Relaxed structures from a DFT study of W on Hf's site near the interface of amorphous HfO2 on amorphous InGa3Zn2O8

They can include metastable forms and reference structures, such as a clean host or a free molecule. Learned potentials proposed many of the starting structures, and made any amorphous part.

A periodic cell (Ga30Hf39In10O160WZn20, net moment 2 μB), relaxed in r2SCAN:
260
Lattice="11 0 0 0 11 0 0 0 25.96" pbc="T T T"
Ga 0.832 4.843 0.177
O 0.652 1.345 0.372
Ga 1.751 9.37 0.522
O 4.414 5.939 0.639
O 4.286 0.004 0.659
O 0.418 8.11 0.849
O 3.397 8.477 0.815
O 10.243 5.832 0.929
Zn 4.818 1.915 1.02
In 9.751 2.404 1.092
O 7.629 9.888 1.224
O 1.815 5.504 1.645
Zn 7.285 0.789 1.7
O 7.09 5.776 1.78
Zn 7.025 7.933 1.821
In 9.761 9.763 1.793
O 1.052 10.381 1.93
Ga 1.429 1.284 2.13
Ga 4.479 9.784 2.084
O 3.179 2.033 2.171
O 6.32 2.495 2.19
Ga 0.511 6.771 2.251
O 8.952 7.753 2.313
O 0.593 3.018 2.376
O 9.305 0.812 2.462
Ga 8.883 5.614 2.513
In 3.467 6.756 2.458
O 8.937 3.718 2.551
Zn 2.603 3.832 2.694
Zn 5.96 4.374 2.687
O 5.205 8.078 2.827
O 5.764 0 2.981
O 1.733 7.856 3.101
O 4.207 4.891 3.358
O 10.59 5.811 3.539
O 3.336 10.157 3.476
Zn 4.072 0.998 3.7
Zn 7.792 2.68 3.724
Ga 1.504 9.648 3.721
Ga 0.12 4.06 3.868
O 10.319 9.597 3.933
O 1.185 0.753 4.063
O 8.194 6.038 4.282
In 10.112 0.727 4.517
In 9.065 7.932 4.494
Ga 6.742 10.633 4.471
O 1.861 4.261 4.551
Ga 5.427 7.887 4.706
O 7.098 8.865 4.66
O 6.506 3.677 4.804
O 8.025 0.98 4.935
O 3.453 6.887 4.869
O 10.173 2.958 5.012
O 3.705 1.986 5.242
Ga 3.421 5.038 5.169
Ga 7.211 5.194 5.53
O 1.605 9.288 5.578
O 5.892 6.439 5.7
O 5.884 0.218 5.985
In 1.93 1.249 6.017
Zn 5.1 2.927 6.106
Ga 2.751 8.01 6.135
O 4.568 8.68 6.339
O 9.732 7.892 6.46
O 10.83 0.309 6.555
Zn 0.026 9.293 6.71
Ga 7.463 1.065 6.8
Ga 10.436 3.384 6.791
O 4.09 4.522 6.825
Ga 4.744 10.362 7.123
O 7.923 5.157 7.239
O 1.069 2.674 7.288
O 10.518 5.136 7.292
O 3.035 0.005 7.393
Zn 5.655 7.21 7.412
O 6.335 2.356 7.505
O 9.1 2.288 7.577
Ga 9.114 6.595 7.616
O 2.024 7.426 7.721
O 8.336 10.718 7.784
Ga 9.948 0.604 8.225
O 7.404 7.618 8.239
Zn 0.917 5.867 8.284
O 5.796 10.415 8.615
In 7.708 3.597 8.673
O 0.385 9.822 8.674
Ga 4.208 4.651 8.773
O 4.545 6.635 8.886
Ga 7.45 9.396 8.865
Ga 2.199 10.332 8.903
Zn 1.751 2.654 9.015
Zn 5.446 1.548 9.147
O 3.767 2.853 9.136
O 10.2 6.891 9.215
Ga 2.849 7.38 9.457
O 6.016 4.599 9.603
O 2.361 5.456 9.604
O 3.469 9.17 9.573
O 1.939 0.773 9.972
Ga 10.717 8.68 10.025
O 9.899 1.001 10.06
O 7.165 2.028 10.054
O 8.943 9.319 10.147
In 6.322 6.628 10.198
O 8.861 4.152 10.455
O 6.42 8.821 10.489
O 1.34 7.838 10.614
Ga 9.553 5.868 10.684
Ga 4.868 9.891 10.68
O 4.839 0.713 10.774
O 1.125 3.136 10.763
Ga 8.282 0.916 11.01
Zn 0.482 0.45 11.155
In 3.305 1.993 11.204
O 8.145 6.85 11.207
Ga 1.837 4.799 11.413
Zn 7.177 3.464 11.52
O 3.539 4.024 11.691
O 10.972 5.323 11.703
Ga 7.947 8.792 11.703
O 5.07 6.686 11.878
O 0.09 9.609 11.876
In 10.241 3.141 12.012
O 7.675 10.671 12.22
O 4.515 9.38 12.399
O 8.307 2.101 12.496
Ga 4.725 5.063 12.536
Ga 1.135 8.046 12.507
O 10.958 1.301 12.835
O 2.109 6.331 12.84
O 2.796 0.944 12.934
O 6.237 4.131 12.983
Zn 5.681 8.06 13.197
O 1.293 3.732 13.336
O 10.588 7.41 13.426
O 7.585 8.242 13.403
Zn 10.36 10.411 13.472
Zn 3.446 10.229 13.637
O 9.711 4.186 13.831
Hf 0.247 5.519 13.88
Hf 7.4 0.81 14.08
Hf 1.543 1.951 14.099
O 2.102 8.625 14.081
O 4.3 5.239 14.39
Zn 8.917 7.448 14.544
O 5.711 2.03 14.713
Hf 3.173 6.919 14.718
O 8.91 10.683 14.733
Hf 5.754 4.023 15.046
O 4.913 7.941 14.982
O 0.525 10.809 15.066
O 8.445 2.141 15.34
O 6.112 10.618 15.275
O 1.658 5.665 15.382
O 3.009 2.43 15.513
O 3.297 10.572 15.539
O 7.343 5.062 15.611
O 10.074 5.95 15.632
O 0.367 2.227 15.754
Hf 9.146 4.079 15.827
Hf 9.928 0.858 16.1
Hf 4.593 0.987 16.115
O 7.946 7.874 16.174
Hf 1.563 9.466 16.151
Hf 6.161 8.864 16.422
O 2.691 7.669 16.615
O 10.988 8.118 16.718
O 5.413 3.967 17.045
O 10.959 4.131 17.088
Hf 0.685 6.218 17.091
Hf 1.817 2.998 17.155
O 10.103 10.392 17.497
O 5.942 1.219 17.614
O 5.475 7.192 17.569
Hf 9.128 8.499 17.748
O 8.442 4.289 17.752
Hf 6.847 5.633 17.813
O 3.492 1.888 17.904
O 9.517 1.855 17.877
O 4.933 9.723 17.922
O 7.485 9.703 17.899
O 2.147 10.087 17.905
O 2.186 4.832 18.029
Hf 3.682 8.088 18.436
O 1.04 1.772 18.559
O 8.233 6.857 18.71
Hf 5.27 2.85 18.803
Hf 10.049 3.669 18.921
O 10.749 5.782 18.93
O 1.653 7.522 19.003
Hf 10.075 0.438 19.238
Hf 6.403 10.944 19.208
Hf 2.678 0.498 19.314
O 6.102 4.765 19.454
O 10.127 8.45 19.558
O 3.837 6.457 19.683
O 6.913 2.107 19.795
Hf 1.782 5.63 19.93
O 4.628 0.936 20
O 3.259 9.423 20.103
O 8.361 10.821 20.106
O 0.772 10.804 20.186
O 0.743 3.903 20.326
O 8.881 4.552 20.337
O 9.862 2.093 20.451
O 4.195 3.45 20.452
Hf 9.453 6.532 20.469
Hf 0.964 8.79 20.514
O 6.135 9.755 20.919
O 2.372 1.598 21.132
Hf 4.739 5.34 21.189
Hf 7.57 3.291 21.273
O 0.399 6.804 21.289
O 8.043 7.704 21.347
Hf 0.564 2.279 21.511
O 2.656 5.613 21.767
Hf 8.103 9.653 21.787
Hf 4.373 9.049 21.871
O 10.269 9.483 21.934
Hf 4.206 2.003 22.006
O 6.629 4.932 22.026
O 5.29 7.195 22.017
O 2.264 8.466 22.162
O 6.212 2.159 22.51
O 4.239 10.955 22.544
O 9.118 5.794 22.587
O 8.685 2.806 22.906
O 4.231 3.988 22.919
Hf 7.205 6.721 22.996
O 0.485 3.476 23.104
Hf 1.607 6.793 23.074
O 0.424 0.952 23.22
O 7.13 8.78 23.464
O 8.67 10.787 23.472
Hf 10.682 10.159 23.741
Hf 9.676 4.329 23.825
O 3.174 1.713 24.023
O 0.305 8.203 23.974
O 4.249 8.902 24.042
Hf 7.091 2.234 24.403
O 3.119 6.482 24.42
O 0.283 5.796 24.509
O 5.729 6.019 24.491
Hf 3.906 10.847 24.576
O 6.059 0.337 24.685
Hf 1.279 2.179 24.654
Hf 4.141 4.499 24.788
O 8.31 6.771 24.866
O 1.871 10.306 24.915
O 8.008 3.994 24.998
Hf 7.511 10.003 25.076
O 5.421 3.049 25.42
O 2.317 3.861 25.433
Hf 10.134 7.352 25.386
W 4.584 7.452 25.407
O 10.654 3.483 25.509
O 9.603 9.46 25.48
O 8.214 1.288 25.849
Zn 7.139 5.453 25.873
O 6.105 8.326 25.92

A periodic cell (Ga30Hf39In10O160WZn20, charge -3, net moment 1 μB), relaxed in r2SCAN:
260
Lattice="11 0 0 0 11 0 0 0 25.96" pbc="T T T"
O 6.169 8.436 0.014
Ga 0.86 4.829 0.194
O 0.669 1.333 0.347
Ga 1.81 9.35 0.527
O 4.263 0.058 0.625
O 4.455 5.92 0.609
O 0.542 8.028 0.779
O 3.474 8.524 0.849
O 10.283 5.816 0.937
Zn 4.817 1.941 1.009
In 9.731 2.422 1.082
O 7.698 9.924 1.285
O 1.856 5.497 1.647
Zn 7.305 0.814 1.73
O 7.11 5.786 1.777
Zn 7.037 7.945 1.797
In 9.789 9.797 1.822
O 1.062 10.367 1.909
Ga 4.508 9.781 2.033
Ga 1.436 1.29 2.113
O 3.183 2.048 2.166
O 6.331 2.529 2.158
O 0.603 3.031 2.343
Ga 0.551 6.769 2.252
O 8.995 7.743 2.28
In 3.514 6.777 2.419
O 9.328 0.862 2.475
Ga 8.905 5.643 2.512
O 8.965 3.748 2.561
Zn 2.629 3.841 2.696
Zn 5.971 4.396 2.695
O 5.24 8.067 2.85
O 5.771 0.011 2.959
O 1.763 7.862 3.098
O 4.22 4.915 3.363
O 3.361 10.159 3.445
O 10.621 5.822 3.543
Zn 4.081 0.994 3.679
Zn 7.81 2.69 3.713
Ga 1.538 9.655 3.715
Ga 0.128 4.06 3.847
O 1.21 0.764 4.043
O 10.353 9.609 3.95
O 8.215 6.064 4.28
In 10.133 0.747 4.527
O 1.872 4.241 4.549
In 9.079 7.961 4.489
Ga 6.763 10.648 4.451
Ga 5.446 7.901 4.711
O 7.117 8.881 4.687
O 6.521 3.699 4.788
O 8.039 1.005 4.939
O 3.445 6.888 4.895
O 10.194 2.974 5.014
O 3.738 1.987 5.227
Ga 3.421 5.046 5.168
Ga 7.226 5.214 5.519
O 1.634 9.311 5.581
O 5.899 6.449 5.707
O 5.903 0.223 5.979
In 1.952 1.282 6.005
Zn 5.126 2.941 6.086
Ga 2.762 8.021 6.147
O 4.579 8.691 6.351
O 9.751 7.918 6.464
O 10.863 0.343 6.566
Zn 0.037 9.329 6.693
Ga 7.479 1.076 6.792
Ga 10.463 3.408 6.788
O 4.098 4.517 6.823
Ga 4.754 10.382 7.116
O 7.928 5.18 7.231
O 1.109 2.723 7.281
O 10.532 5.168 7.268
O 3.051 0.037 7.401
Zn 5.671 7.234 7.414
O 6.354 2.372 7.498
O 9.136 2.315 7.594
Ga 9.129 6.612 7.607
O 2.034 7.451 7.739
O 8.357 10.747 7.799
Ga 9.973 0.632 8.241
O 7.418 7.644 8.245
Zn 0.934 5.88 8.27
O 5.802 10.436 8.619
In 7.726 3.617 8.664
O 0.39 9.846 8.679
Ga 4.221 4.649 8.762
O 4.56 6.638 8.886
Ga 7.463 9.423 8.868
Ga 2.208 10.346 8.899
Zn 1.757 2.651 9.019
Zn 5.463 1.544 9.137
O 3.781 2.847 9.142
O 10.216 6.906 9.213
Ga 2.869 7.391 9.466
O 6.022 4.588 9.636
O 2.369 5.462 9.603
O 3.484 9.188 9.579
O 1.958 0.776 9.995
O 7.181 2.028 10.043
Ga 10.725 8.689 10.017
O 9.911 1.031 10.096
In 6.348 6.632 10.187
O 8.952 9.346 10.159
O 8.869 4.16 10.475
O 6.429 8.833 10.5
O 1.358 7.859 10.624
Ga 9.565 5.881 10.672
Ga 4.879 9.902 10.682
O 4.886 0.724 10.804
O 1.127 3.139 10.774
Ga 8.273 0.907 11.012
Zn 0.493 0.462 11.176
In 3.339 2 11.194
O 8.165 6.865 11.226
Ga 1.839 4.81 11.39
Zn 7.149 3.468 11.492
O 3.536 4.035 11.701
O 10.99 5.35 11.703
Ga 7.959 8.793 11.707
O 5.088 6.703 11.878
O 0.101 9.63 11.893
In 10.223 3.13 11.976
O 7.679 10.667 12.244
O 4.509 9.392 12.405
O 8.269 2.097 12.511
Ga 4.734 5.079 12.514
Ga 1.142 8.072 12.507
O 2.821 0.973 12.947
O 10.973 1.319 12.879
O 2.116 6.362 12.852
O 6.225 4.121 12.987
Zn 5.68 8.075 13.195
O 1.323 3.773 13.352
O 10.601 7.438 13.446
O 7.579 8.252 13.414
Zn 10.335 10.413 13.475
Zn 3.442 10.246 13.638
O 9.726 4.18 13.815
Hf 0.243 5.534 13.861
Hf 7.399 0.819 14.073
Hf 1.573 2.004 14.084
O 2.112 8.644 14.092
O 4.283 5.248 14.376
Zn 8.924 7.482 14.54
O 5.717 2.022 14.708
Hf 3.165 6.923 14.707
O 8.883 10.683 14.753
Hf 5.71 4.014 15.033
O 4.903 7.948 14.983
O 0.456 10.722 15.093
O 8.47 2.147 15.339
O 6.092 10.615 15.286
O 1.643 5.679 15.371
O 3.051 2.483 15.511
O 3.272 10.608 15.541
O 7.297 5.069 15.589
O 10.051 5.964 15.618
O 0.443 2.135 15.776
Hf 9.105 4.105 15.789
Hf 9.927 0.841 16.109
Hf 4.592 0.995 16.116
Hf 1.562 9.45 16.146
O 7.933 7.887 16.167
Hf 6.146 8.863 16.425
O 2.686 7.659 16.615
O 10.975 8.114 16.726
O 5.398 3.925 17.032
O 10.937 4.102 17.034
Hf 0.662 6.209 17.075
Hf 1.82 2.98 17.156
O 10.055 10.386 17.523
O 5.933 1.191 17.623
O 5.456 7.173 17.554
O 8.418 4.269 17.711
Hf 6.824 5.619 17.799
Hf 9.111 8.489 17.754
O 9.505 1.834 17.89
O 3.479 1.865 17.901
O 4.916 9.698 17.932
O 7.458 9.68 17.925
O 2.126 10.097 17.897
O 2.161 4.823 18.009
Hf 3.663 8.072 18.437
O 1.024 1.775 18.572
O 8.208 6.836 18.684
Hf 5.263 2.83 18.808
Hf 10.033 3.647 18.888
O 10.721 5.76 18.889
O 1.632 7.509 18.985
Hf 6.389 10.927 19.236
Hf 10.054 0.424 19.264
Hf 2.652 0.49 19.326
O 6.049 4.764 19.416
O 10.11 8.426 19.55
O 3.813 6.446 19.674
O 6.905 2.086 19.794
Hf 1.758 5.62 19.916
O 4.61 0.915 19.995
O 3.229 9.41 20.091
O 8.347 10.803 20.127
O 0.757 10.778 20.177
O 0.702 3.901 20.302
O 8.829 4.52 20.255
O 4.172 3.425 20.433
Hf 9.435 6.491 20.45
O 9.825 2.089 20.473
Hf 0.946 8.763 20.517
O 6.129 9.738 20.95
O 2.336 1.612 21.129
Hf 4.724 5.309 21.184
Hf 7.603 3.243 21.291
O 0.385 6.775 21.252
O 8.033 7.676 21.312
Hf 0.529 2.305 21.536
O 2.631 5.566 21.734
Hf 8.102 9.615 21.815
Hf 4.348 9.02 21.872
O 10.268 9.464 21.922
Hf 4.187 1.988 22.014
O 6.627 4.884 21.977
O 5.291 7.165 21.993
O 2.254 8.421 22.141
O 6.208 2.123 22.482
O 9.119 5.716 22.466
O 4.197 10.938 22.509
O 4.23 3.97 22.896
O 8.669 2.83 22.955
Hf 7.222 6.662 22.971
O 0.442 3.497 23.11
Hf 1.601 6.74 23.077
O 0.402 0.943 23.215
O 7.239 8.677 23.512
O 8.667 10.759 23.465
Hf 10.67 10.135 23.743
Hf 9.606 4.402 23.918
O 0.281 8.167 23.935
O 3.152 1.687 23.988
O 4.27 8.891 23.991
O 3.108 6.412 24.343
Hf 7.079 2.175 24.402
O 5.804 5.945 24.441
O 0.292 5.775 24.507
O 6.045 0.288 24.629
Hf 1.268 2.189 24.642
Hf 3.896 10.824 24.564
Hf 4.152 4.531 24.773
O 8.461 6.457 24.762
O 1.87 10.254 24.889
O 8.017 3.875 25.119
Hf 7.488 9.974 25.149
O 5.412 3.017 25.366
O 2.331 3.845 25.423
Hf 10.16 7.341 25.399
W 4.631 7.434 25.355
O 10.667 3.479 25.51
O 9.586 9.385 25.456
O 8.198 1.201 25.823
Zn 7.107 5.383 25.888

A periodic cell (Ga30Hf39In10O160WZn20, charge -2), relaxed in r2SCAN:
260
Lattice="11 0 0 0 11 0 0 0 25.96" pbc="T T T"
Ga 0.842 4.827 0.183
O 0.66 1.34 0.362
Ga 1.768 9.374 0.52
O 4.288 0.01 0.636
O 4.481 5.827 0.606
O 0.441 8.1 0.84
O 3.411 8.49 0.814
O 10.268 5.823 0.928
Zn 4.823 1.905 1.013
In 9.746 2.398 1.085
O 7.636 9.878 1.222
O 1.838 5.502 1.631
Zn 7.291 0.778 1.708
O 7.114 5.778 1.779
Zn 7.027 7.922 1.808
In 9.77 9.756 1.799
O 1.049 10.379 1.925
Ga 1.432 1.285 2.128
Ga 4.471 9.771 2.059
O 3.184 2.032 2.163
O 6.329 2.502 2.161
Ga 0.542 6.771 2.253
O 8.963 7.746 2.302
O 0.604 3.028 2.357
In 3.512 6.748 2.357
O 9.307 0.811 2.453
O 8.945 3.718 2.541
Ga 8.902 5.617 2.513
Zn 2.628 3.832 2.693
Zn 5.96 4.381 2.655
O 5.215 8.069 2.811
O 5.764 10.997 2.966
O 1.775 7.848 3.088
O 4.22 4.912 3.349
O 10.614 5.808 3.531
O 3.344 10.155 3.467
Zn 4.079 0.991 3.692
Zn 7.791 2.68 3.709
Ga 1.519 9.635 3.713
Ga 0.138 4.057 3.863
O 10.333 9.589 3.935
O 1.193 0.76 4.053
O 8.223 6.032 4.285
In 10.118 0.725 4.515
O 1.88 4.259 4.544
In 9.052 7.944 4.495
Ga 6.741 10.629 4.463
Ga 5.398 7.875 4.697
O 7.082 8.856 4.656
O 6.509 3.678 4.79
O 8.027 0.982 4.926
O 3.468 6.902 4.88
O 10.185 2.963 5.006
O 3.721 1.982 5.233
Ga 3.436 5.056 5.159
Ga 7.218 5.192 5.519
O 1.61 9.286 5.574
O 5.903 6.44 5.697
O 5.894 0.212 5.988
In 1.938 1.262 6.011
Zn 5.11 2.934 6.094
Ga 2.756 8.014 6.148
O 4.571 8.681 6.357
O 9.728 7.906 6.464
O 10.839 0.321 6.557
Zn 0.024 9.308 6.699
Ga 7.472 1.07 6.79
Ga 10.445 3.392 6.785
O 4.095 4.523 6.822
Ga 4.748 10.367 7.127
O 7.918 5.165 7.237
O 1.087 2.701 7.282
O 10.521 5.15 7.276
O 3.039 0.016 7.398
Zn 5.665 7.218 7.407
O 6.339 2.359 7.502
O 9.114 2.296 7.581
Ga 9.119 6.597 7.61
O 2.027 7.433 7.735
O 8.34 10.73 7.796
Ga 9.957 0.614 8.233
Zn 0.927 5.864 8.272
O 7.407 7.624 8.253
O 5.791 10.419 8.631
In 7.715 3.602 8.664
O 0.384 9.829 8.679
Ga 4.216 4.646 8.765
O 4.554 6.631 8.886
Ga 7.456 9.405 8.871
Ga 2.2 10.334 8.902
Zn 1.75 2.647 9.016
Zn 5.45 1.541 9.141
O 3.771 2.849 9.144
O 10.207 6.892 9.216
Ga 2.859 7.38 9.465
O 6.021 4.588 9.634
O 2.363 5.457 9.61
O 3.471 9.174 9.587
O 1.948 0.771 9.986
O 7.17 2.024 10.046
Ga 10.721 8.675 10.018
O 9.899 1.015 10.08
In 6.335 6.63 10.192
O 8.95 9.324 10.16
O 8.867 4.151 10.467
O 6.427 8.824 10.504
O 1.346 7.842 10.626
Ga 9.558 5.87 10.679
Ga 4.875 9.897 10.678
O 4.865 0.721 10.798
O 1.12 3.134 10.769
Ga 8.273 0.91 11.013
Zn 0.482 0.452 11.161
In 3.318 1.993 11.201
O 8.153 6.849 11.223
Ga 1.835 4.799 11.402
Zn 7.149 3.466 11.493
O 3.533 4.024 11.706
O 10.98 5.334 11.708
Ga 7.956 8.786 11.71
O 5.077 6.694 11.88
O 0.099 9.619 11.893
In 10.223 3.137 11.992
O 7.681 10.665 12.236
O 4.516 9.388 12.403
O 8.276 2.101 12.503
Ga 4.727 5.071 12.527
Ga 1.137 8.056 12.511
O 2.798 0.953 12.941
O 10.953 1.311 12.851
O 2.114 6.344 12.854
O 6.235 4.133 12.982
Zn 5.681 8.067 13.196
O 1.306 3.747 13.346
O 10.595 7.419 13.442
O 7.584 8.243 13.415
Zn 10.35 10.414 13.475
Zn 3.445 10.237 13.636
O 9.72 4.182 13.828
Hf 0.249 5.523 13.875
Hf 7.398 0.814 14.074
Hf 1.543 1.969 14.091
O 2.106 8.633 14.091
O 4.3 5.243 14.39
Zn 8.919 7.452 14.549
O 5.709 2.029 14.706
Hf 3.171 6.92 14.716
O 8.902 10.685 14.741
Hf 5.751 4.022 15.035
O 4.911 7.943 14.985
O 0.508 10.793 15.076
O 8.448 2.145 15.34
O 6.105 10.618 15.279
O 1.656 5.669 15.384
O 3.014 2.441 15.511
O 3.294 10.581 15.541
O 7.338 5.065 15.601
O 10.069 5.955 15.63
O 0.379 2.212 15.757
Hf 9.142 4.084 15.817
Hf 9.926 0.857 16.1
Hf 4.591 0.994 16.113
Hf 1.564 9.464 16.147
O 7.941 7.876 16.178
Hf 6.155 8.866 16.425
O 2.689 7.666 16.618
O 10.984 8.121 16.721
O 5.41 3.951 17.032
O 10.958 4.13 17.074
Hf 0.683 6.221 17.092
Hf 1.818 2.996 17.153
O 10.086 10.394 17.501
O 5.94 1.21 17.61
O 5.47 7.186 17.565
O 8.44 4.286 17.738
Hf 6.846 5.633 17.807
Hf 9.123 8.498 17.755
O 3.488 1.885 17.9
O 9.517 1.857 17.874
O 4.928 9.713 17.926
O 7.477 9.698 17.908
O 2.138 10.1 17.897
O 2.183 4.83 18.024
Hf 3.677 8.082 18.442
O 1.034 1.772 18.555
O 8.229 6.851 18.702
Hf 5.269 2.846 18.801
Hf 10.051 3.669 18.912
O 10.745 5.779 18.92
O 1.647 7.519 18.996
Hf 10.082 0.442 19.238
Hf 6.407 10.947 19.22
Hf 2.678 0.497 19.32
O 6.089 4.765 19.432
O 10.125 8.445 19.557
O 3.828 6.453 19.682
O 6.917 2.103 19.782
Hf 1.78 5.63 19.931
O 4.629 0.933 19.986
O 3.245 9.426 20.094
O 8.372 10.823 20.104
O 0.773 10.801 20.183
O 0.737 3.905 20.316
O 8.871 4.546 20.309
O 9.858 2.098 20.45
O 4.19 3.448 20.44
Hf 9.451 6.521 20.476
Hf 0.964 8.785 20.52
O 6.149 9.762 20.928
O 2.364 1.614 21.12
Hf 4.741 5.329 21.199
Hf 7.583 3.278 21.273
O 0.403 6.794 21.281
O 8.044 7.697 21.328
Hf 0.555 2.289 21.52
O 2.654 5.598 21.764
Hf 8.126 9.641 21.787
Hf 4.377 9.051 21.877
O 10.292 9.47 21.932
Hf 4.199 2.016 22.017
O 6.64 4.92 21.993
O 5.299 7.191 21.993
O 2.267 8.451 22.149
O 6.219 2.146 22.485
O 9.118 5.775 22.55
O 4.228 10.972 22.515
O 8.691 2.816 22.906
O 4.25 3.994 22.911
Hf 7.193 6.711 23.005
O 0.47 3.486 23.104
Hf 1.622 6.779 23.084
O 0.417 0.954 23.209
O 7.193 8.759 23.462
O 8.691 10.786 23.459
Hf 10.702 10.148 23.747
Hf 9.654 4.352 23.852
O 3.16 1.707 23.993
O 0.312 8.186 23.966
O 4.259 8.927 23.985
Hf 7.095 2.197 24.389
O 5.776 5.951 24.447
O 3.143 6.487 24.406
O 0.296 5.785 24.505
O 6.064 0.307 24.643
Hf 1.279 2.18 24.648
Hf 3.908 10.829 24.56
Hf 4.17 4.494 24.814
O 8.363 6.661 24.84
O 1.851 10.299 24.891
O 8.015 3.938 25.031
Hf 7.523 9.998 25.082
O 5.423 2.986 25.377
O 2.323 3.85 25.427
Hf 10.148 7.338 25.39
W 4.632 7.431 25.373
O 10.657 3.477 25.506
O 9.605 9.431 25.46
O 8.214 1.238 25.828
Zn 7.108 5.403 25.879
O 6.165 8.298 25.876
